Relaxed structures from a DFT study of HCOOH adsorbed on Mo(110) precovered with 6.2 O per nm²

They can include metastable forms and reference structures, such as a clean host or a free molecule. Learned potentials proposed many of the starting structures, and made any amorphous part.

A slab (CH2Mo64O9), relaxed in rev-vdW-DF2 with the first 32 atoms held:
76
Lattice="10.9074 0 0 -3.6358 10.2836 0 0 0 25" pbc="T T F"
Mo 0 0 6
Mo 2.727 0 6
Mo 5.454 0 6
Mo 8.181 0 6
Mo -0.909 2.571 6
Mo 1.818 2.571 6
Mo 4.545 2.571 6
Mo 7.272 2.571 6
Mo -1.818 5.142 6
Mo 0.909 5.142 6
Mo 3.636 5.142 6
Mo 6.363 5.142 6
Mo -2.727 7.713 6
Mo 0 7.713 6
Mo 2.727 7.713 6
Mo 5.454 7.713 6
Mo 0.909 1.285 8.226
Mo 3.636 1.285 8.226
Mo 6.363 1.285 8.226
Mo 9.089 1.285 8.226
Mo 0 3.856 8.226
Mo 2.727 3.856 8.226
Mo 5.454 3.856 8.226
Mo 8.181 3.856 8.226
Mo -0.909 6.427 8.226
Mo 1.818 6.427 8.226
Mo 4.545 6.427 8.226
Mo 7.272 6.427 8.226
Mo -1.818 8.998 8.226
Mo 0.909 8.998 8.226
Mo 3.636 8.998 8.226
Mo 6.363 8.998 8.226
Mo 8.158 0.015 10.413
Mo 0.879 5.142 10.427
Mo -0.896 10.274 10.419
Mo 1.826 10.279 10.43
Mo 7.261 10.281 10.444
Mo 1.813 2.557 10.486
Mo 4.539 2.556 10.469
Mo 7.261 2.574 10.516
Mo 9.971 2.57 10.499
Mo 6.374 5.137 10.469
Mo 3.618 5.153 10.461
Mo 9.07 5.161 10.469
Mo -2.71 7.732 10.47
Mo 0.005 7.725 10.497
Mo 2.72 7.719 10.483
Mo 5.458 7.706 10.483
Mo 2.59 3.904 12.633
Mo -0.828 6.404 12.641
Mo 4.607 6.441 12.628
Mo 6.295 9.077 12.577
Mo 3.733 1.237 12.676
Mo 6.46 1.245 12.696
Mo 1.006 1.277 12.682
Mo 9.16 1.293 12.698
Mo -0.111 3.93 12.658
Mo 5.327 3.896 12.667
Mo 1.869 6.335 12.695
Mo -1.898 9.043 12.688
Mo 3.618 9.033 12.652
Mo 0.818 9.072 12.678
Mo 8.135 3.946 12.763
Mo 7.19 6.428 12.766
O 5.068 2.19 13.84
O -0.358 2.291 13.833
O 2.377 2.298 13.82
O 3.155 7.389 13.82
O -0.455 8.025 13.828
O 7.595 8.193 13.848
O 7.801 2.264 13.885
O 7.709 5.27 14.48
C 6.419 5.667 14.719
O 5.513 4.557 14.807
H 5.866 3.831 15.373
H 6.32 6.339 15.584

A slab (CH2Mo64O9), relaxed in rev-vdW-DF2 with the first 32 atoms held:
76
Lattice="10.9074 0 0 -3.6358 10.2836 0 0 0 25" pbc="T T F"
Mo 0 0 6
Mo 2.727 0 6
Mo 5.454 0 6
Mo 8.181 0 6
Mo -0.909 2.571 6
Mo 1.818 2.571 6
Mo 4.545 2.571 6
Mo 7.272 2.571 6
Mo -1.818 5.142 6
Mo 0.909 5.142 6
Mo 3.636 5.142 6
Mo 6.363 5.142 6
Mo -2.727 7.713 6
Mo 0 7.713 6
Mo 2.727 7.713 6
Mo 5.454 7.713 6
Mo 0.909 1.285 8.226
Mo 3.636 1.285 8.226
Mo 6.363 1.285 8.226
Mo 9.089 1.285 8.226
Mo 0 3.856 8.226
Mo 2.727 3.856 8.226
Mo 5.454 3.856 8.226
Mo 8.181 3.856 8.226
Mo -0.909 6.427 8.226
Mo 1.818 6.427 8.226
Mo 4.545 6.427 8.226
Mo 7.272 6.427 8.226
Mo -1.818 8.998 8.226
Mo 0.909 8.998 8.226
Mo 3.636 8.998 8.226
Mo 6.363 8.998 8.226
Mo 5.464 0.004 10.433
Mo 8.172 0.021 10.409
Mo 9.06 5.136 10.422
Mo 0.876 5.162 10.429
Mo -0.904 10.267 10.425
Mo 1.818 2.561 10.48
Mo 4.554 2.564 10.491
Mo 7.258 2.558 10.486
Mo 9.994 2.567 10.494
Mo 6.357 5.141 10.469
Mo 3.629 5.156 10.506
Mo -2.702 7.703 10.484
Mo 0.001 7.722 10.515
Mo 2.701 7.741 10.488
Mo 5.451 7.707 10.485
Mo 7.279 10.259 10.452
Mo -0.091 3.864 12.647
Mo 8.103 3.898 12.626
Mo 2.543 3.95 12.619
Mo -0.937 6.291 12.633
Mo 4.479 6.483 12.622
Mo 3.649 9.033 12.642
Mo 6.301 9.054 12.582
Mo 9.203 1.234 12.705
Mo 1.038 1.255 12.681
Mo 3.752 1.289 12.69
Mo 6.47 1.29 12.678
Mo 7.276 6.425 12.716
Mo -1.819 9.035 12.72
Mo 0.814 9.186 12.708
Mo 5.453 3.959 12.836
Mo 1.77 6.36 12.751
O -0.341 2.274 13.829
O 2.401 2.294 13.822
O 7.855 2.276 13.823
O 7.628 8.152 13.839
O 5.09 2.312 13.856
O 5.783 5.607 13.915
O 3.131 7.463 13.878
O 0.244 6.726 14.327
C -0.13 8.055 14.483
O 1.026 8.842 14.857
H 1.812 8.235 14.97
H -0.913 8.192 15.245

A slab (CH2Mo64O9), relaxed in rev-vdW-DF2 with the first 32 atoms held:
76
Lattice="10.9074 0 0 -3.6358 10.2836 0 0 0 25" pbc="T T F"
Mo 0 0 6
Mo 2.727 0 6
Mo 5.454 0 6
Mo 8.181 0 6
Mo -0.909 2.571 6
Mo 1.818 2.571 6
Mo 4.545 2.571 6
Mo 7.272 2.571 6
Mo -1.818 5.142 6
Mo 0.909 5.142 6
Mo 3.636 5.142 6
Mo 6.363 5.142 6
Mo -2.727 7.713 6
Mo 0 7.713 6
Mo 2.727 7.713 6
Mo 5.454 7.713 6
Mo 0.909 1.285 8.226
Mo 3.636 1.285 8.226
Mo 6.363 1.285 8.226
Mo 9.089 1.285 8.226
Mo 0 3.856 8.226
Mo 2.727 3.856 8.226
Mo 5.454 3.856 8.226
Mo 8.181 3.856 8.226
Mo -0.909 6.427 8.226
Mo 1.818 6.427 8.226
Mo 4.545 6.427 8.226
Mo 7.272 6.427 8.226
Mo -1.818 8.998 8.226
Mo 0.909 8.998 8.226
Mo 3.636 8.998 8.226
Mo 6.363 8.998 8.226
Mo -0.883 2.576 10.445
Mo 1.794 2.58 10.432
Mo 4.535 2.563 10.442
Mo 7.277 2.566 10.425
Mo 0 7.714 10.424
Mo 5.417 7.718 10.424
Mo 2.706 0.006 10.477
Mo 5.457 0.005 10.492
Mo 8.175 0.014 10.49
Mo 10.887 0.013 10.492
Mo -1.803 5.13 10.5
Mo 0.921 5.144 10.489
Mo 3.635 5.129 10.495
Mo 6.36 5.128 10.487
Mo 2.715 7.722 10.461
Mo 8.163 7.729 10.48
Mo 8.981 1.347 12.628
Mo 3.551 1.361 12.593
Mo 1.688 6.532 12.648
Mo 7.093 6.486 12.632
Mo -1.765 8.949 12.62
Mo 0.95 1.302 12.731
Mo 6.287 1.343 12.706
Mo 0.068 3.822 12.722
Mo 5.555 3.843 12.684
Mo 8.273 3.835 12.695
Mo 2.821 3.861 12.694
Mo -0.966 6.494 12.669
Mo 4.47 6.501 12.688
Mo 3.708 8.945 12.666
Mo 6.385 8.915 12.711
Mo 0.843 9.019 12.695
O 7.733 0.306 13.828
O 4.884 0.374 13.825
O -1.304 4.894 13.839
O 1.471 4.891 13.821
O 4.177 4.879 13.837
O 6.918 4.856 13.837
O -3.158 9.846 13.916
O 0.346 2.326 14.588
H 0.356 0.109 15.291
C 0.139 1.946 15.769
O 0.193 0.713 16.143
H -0.109 2.685 16.544

A slab (CH2Mo64O9), relaxed in rev-vdW-DF2 with the first 32 atoms held:
76
Lattice="10.9074 0 0 -3.6358 10.2836 0 0 0 25" pbc="T T F"
Mo 0 0 6
Mo 2.727 0 6
Mo 5.454 0 6
Mo 8.181 0 6
Mo -0.909 2.571 6
Mo 1.818 2.571 6
Mo 4.545 2.571 6
Mo 7.272 2.571 6
Mo -1.818 5.142 6
Mo 0.909 5.142 6
Mo 3.636 5.142 6
Mo 6.363 5.142 6
Mo -2.727 7.713 6
Mo 0 7.713 6
Mo 2.727 7.713 6
Mo 5.454 7.713 6
Mo 0.909 1.285 8.226
Mo 3.636 1.285 8.226
Mo 6.363 1.285 8.226
Mo 9.089 1.285 8.226
Mo 0 3.856 8.226
Mo 2.727 3.856 8.226
Mo 5.454 3.856 8.226
Mo 8.181 3.856 8.226
Mo -0.909 6.427 8.226
Mo 1.818 6.427 8.226
Mo 4.545 6.427 8.226
Mo 7.272 6.427 8.226
Mo -1.818 8.998 8.226
Mo 0.909 8.998 8.226
Mo 3.636 8.998 8.226
Mo 6.363 8.998 8.226
Mo -0.898 2.563 10.435
Mo 1.815 2.583 10.412
Mo 7.274 2.567 10.438
Mo -0.011 7.724 10.436
Mo 5.442 7.715 10.439
Mo 0.002 0.008 10.488
Mo 2.711 0.005 10.486
Mo 5.459 0.004 10.481
Mo 8.176 0.014 10.497
Mo 4.534 2.564 10.45
Mo -1.813 5.127 10.489
Mo 0.921 5.13 10.491
Mo 3.643 5.134 10.499
Mo 6.365 5.13 10.495
Mo 2.721 7.714 10.457
Mo 8.162 7.72 10.465
Mo 3.553 1.352 12.589
Mo -0.986 6.475 12.64
Mo 0.872 1.327 12.663
Mo 6.293 1.34 12.694
Mo 9.016 1.327 12.699
Mo 0.115 3.821 12.691
Mo 2.828 3.838 12.707
Mo 5.57 3.847 12.697
Mo 8.291 3.82 12.698
Mo 1.718 6.523 12.659
Mo 4.478 6.488 12.679
Mo 7.146 6.478 12.655
Mo -1.738 8.884 12.724
Mo 3.695 8.938 12.662
Mo 0.9 9.026 12.667
Mo 6.39 8.953 12.661
O 7.654 0.292 13.827
O 10.483 0.279 13.806
O 4.872 0.365 13.826
O -1.253 4.872 13.825
O 1.461 4.877 13.825
O 4.18 4.872 13.843
O 6.935 4.855 13.847
H 0.071 7.685 14.893
O -1.829 9.133 14.878
O -0.171 7.922 15.852
C -1.201 8.73 15.867
H -1.49 9.047 16.88

A slab (CH2Mo64O9), relaxed in rev-vdW-DF2 with the first 32 atoms held:
76
Lattice="10.9074 0 0 -3.6358 10.2836 0 0 0 25" pbc="T T F"
Mo 0 0 6
Mo 2.727 0 6
Mo 5.454 0 6
Mo 8.181 0 6
Mo -0.909 2.571 6
Mo 1.818 2.571 6
Mo 4.545 2.571 6
Mo 7.272 2.571 6
Mo -1.818 5.142 6
Mo 0.909 5.142 6
Mo 3.636 5.142 6
Mo 6.363 5.142 6
Mo -2.727 7.713 6
Mo 0 7.713 6
Mo 2.727 7.713 6
Mo 5.454 7.713 6
Mo 0.909 1.285 8.226
Mo 3.636 1.285 8.226
Mo 6.363 1.285 8.226
Mo 9.089 1.285 8.226
Mo 0 3.856 8.226
Mo 2.727 3.856 8.226
Mo 5.454 3.856 8.226
Mo 8.181 3.856 8.226
Mo -0.909 6.427 8.226
Mo 1.818 6.427 8.226
Mo 4.545 6.427 8.226
Mo 7.272 6.427 8.226
Mo -1.818 8.998 8.226
Mo 0.909 8.998 8.226
Mo 3.636 8.998 8.226
Mo 6.363 8.998 8.226
Mo 5.484 0.039 10.43
Mo -0.9 2.568 10.434
Mo 1.802 2.579 10.408
Mo 4.543 2.573 10.438
Mo 7.29 2.57 10.422
Mo 5.416 7.714 10.435
Mo -0.002 0.007 10.484
Mo 8.18 0.016 10.498
Mo 0.903 5.141 10.523
Mo 3.606 5.141 10.502
Mo 6.357 5.137 10.49
Mo 9.081 5.119 10.464
Mo 0.011 7.703 10.473
Mo 2.704 7.723 10.469
Mo 8.17 7.733 10.474
Mo -0.902 10.281 10.48
Mo 3.548 1.34 12.582
Mo -0.995 6.475 12.631
Mo 7.133 6.455 12.639
Mo 0.889 1.276 12.651
Mo 6.298 1.347 12.672
Mo 8.998 1.359 12.686
Mo 0.086 3.807 12.692
Mo 2.809 3.829 12.681
Mo 5.555 3.844 12.682
Mo 8.301 3.824 12.689
Mo 4.4 6.501 12.656
Mo -1.822 8.935 12.681
Mo 6.381 8.889 12.684
Mo 0.916 9.041 12.676
Mo 3.675 8.965 12.683
Mo 1.758 6.495 12.861
O 7.725 0.308 13.832
O 4.894 0.481 13.825
O -1.26 4.81 13.848
O 4.189 4.835 13.826
O 6.922 4.868 13.829
O -3.299 9.982 13.828
O 1.457 4.748 13.893
O -1.134 7.764 14.376
C 0.159 8.237 14.594
O 1.054 7.106 14.869
H 0.595 6.378 15.353
H 0.19 8.924 15.457

A slab (Mo64O7), relaxed in rev-vdW-DF2 with the first 32 atoms held:
71
Lattice="10.9074 0 0 -3.6358 10.2836 0 0 0 25" pbc="T T F"
Mo 0 0 6
Mo 2.727 0 6
Mo 5.454 0 6
Mo 8.181 0 6
Mo -0.909 2.571 6
Mo 1.818 2.571 6
Mo 4.545 2.571 6
Mo 7.272 2.571 6
Mo -1.818 5.142 6
Mo 0.909 5.142 6
Mo 3.636 5.142 6
Mo 6.363 5.142 6
Mo -2.727 7.713 6
Mo 0 7.713 6
Mo 2.727 7.713 6
Mo 5.454 7.713 6
Mo 0.909 1.285 8.226
Mo 3.636 1.285 8.226
Mo 6.363 1.285 8.226
Mo 9.089 1.285 8.226
Mo 0 3.856 8.226
Mo 2.727 3.856 8.226
Mo 5.454 3.856 8.226
Mo 8.181 3.856 8.226
Mo -0.909 6.427 8.226
Mo 1.818 6.427 8.226
Mo 4.545 6.427 8.226
Mo 7.272 6.427 8.226
Mo -1.818 8.998 8.226
Mo 0.909 8.998 8.226
Mo 3.636 8.998 8.226
Mo 6.363 8.998 8.226
Mo 8.165 0.014 10.412
Mo 0.879 5.154 10.419
Mo -0.903 10.276 10.42
Mo 1.814 2.559 10.489
Mo 4.553 2.553 10.505
Mo 7.255 2.563 10.482
Mo 9.994 2.567 10.499
Mo 3.632 5.137 10.506
Mo 6.352 5.143 10.47
Mo 9.077 5.156 10.466
Mo -2.715 7.715 10.468
Mo -0.006 7.723 10.485
Mo 2.715 7.726 10.457
Mo 5.452 7.705 10.49
Mo 1.819 10.273 10.455
Mo 7.273 10.268 10.454
Mo 2.54 3.941 12.618
Mo 8.08 3.895 12.619
Mo -0.871 6.346 12.595
Mo 4.475 6.457 12.603
Mo 0.812 9.063 12.586
Mo 6.291 9.066 12.584
Mo 3.74 1.25 12.706
Mo 9.202 1.245 12.712
Mo 1.027 1.27 12.678
Mo 6.465 1.278 12.678
Mo -0.072 3.905 12.693
Mo 1.769 6.425 12.694
Mo 7.262 6.407 12.725
Mo -1.833 9.008 12.679
Mo 3.657 9.039 12.663
Mo 5.454 3.945 12.867
O -0.349 2.297 13.839
O 2.399 2.288 13.816
O 7.852 2.261 13.834
O 3.049 7.484 13.825
O 7.669 8.123 13.816
O 5.076 2.29 13.858
O 5.758 5.611 13.924
